Relaxed structures from a DFT study of gaseous ZnMe(hfac); name: (hexafluoroacetylacetonato)(methyl)zinc

They can include metastable forms and fragments. An ion may have rearranged or come apart. Learned potentials proposed many of the starting structures.

The neutral form of ZnMe(hfac) (6 C, 6 F, 4 H, 2 O and 1 Zn atoms, singlet), relaxed in ωB97X-D3(BJ):
19
pbc="F F F"
Zn 1.364 0.084 1.313
C 2.762 0.168 2.656
H 2.644 -0.646 3.389
H 2.724 1.122 3.206
H 3.759 0.072 2.198
F -2.752 2.219 0.966
C -2.772 0.941 0.562
F -3.571 0.858 -0.513
F -3.312 0.198 1.54
C -1.331 0.457 0.27
O -0.557 0.579 1.255
C -1.034 -0.055 -0.999
C 0.252 -0.514 -1.313
C 0.521 -1.08 -2.728
F 1.477 -0.362 -3.334
F -0.571 -1.059 -3.506
F 0.942 -2.35 -2.638
O 1.268 -0.532 -0.57
H -1.815 -0.1 -1.753

The cation of ZnMe(hfac) (6 C, 6 F, 4 H, 2 O and 1 Zn atoms, charge +1, doublet), relaxed in ωB97X-D3(BJ):
19
pbc="F F F"
Zn 1.417 -0.065 1.503
C 2.782 -0.091 2.861
H 2.935 -1.124 3.208
H 2.479 0.536 3.711
H 3.726 0.289 2.443
F -2.918 2.152 -0.27
C -2.807 1.05 0.48
F -3.665 0.127 0.031
F -3.053 1.327 1.743
C -1.362 0.502 0.3
O -0.598 0.49 1.258
C -1.007 0.041 -1.041
C 0.321 -0.488 -1.353
C 0.543 -0.97 -2.814
F 0.309 0.063 -3.631
F -0.346 -1.937 -3.067
F 1.769 -1.419 -2.982
O 1.236 -0.571 -0.542
H -1.76 0.088 -1.836

The anion of ZnMe(hfac) (6 C, 6 F, 4 H, 2 O and 1 Zn atoms, charge -1, doublet), relaxed in ωB97X-D3(BJ):
19
pbc="F F F"
Zn 1.302 0.055 1.264
C 2.714 0.101 2.641
H 2.558 -0.694 3.392
H 2.719 1.062 3.184
H 3.716 -0.046 2.204
F 0.981 -2.256 -2.761
C 0.542 -0.965 -2.733
F -0.556 -0.928 -3.53
F 1.504 -0.251 -3.383
C 0.294 -0.467 -1.334
O 1.379 -0.506 -0.579
C -0.985 -0.036 -0.961
C -1.34 0.436 0.308
C -2.753 0.882 0.578
F -3.352 0.165 1.57
F -3.573 0.785 -0.5
F -2.824 2.18 0.988
O -0.559 0.549 1.37
H -1.765 -0.068 -1.72
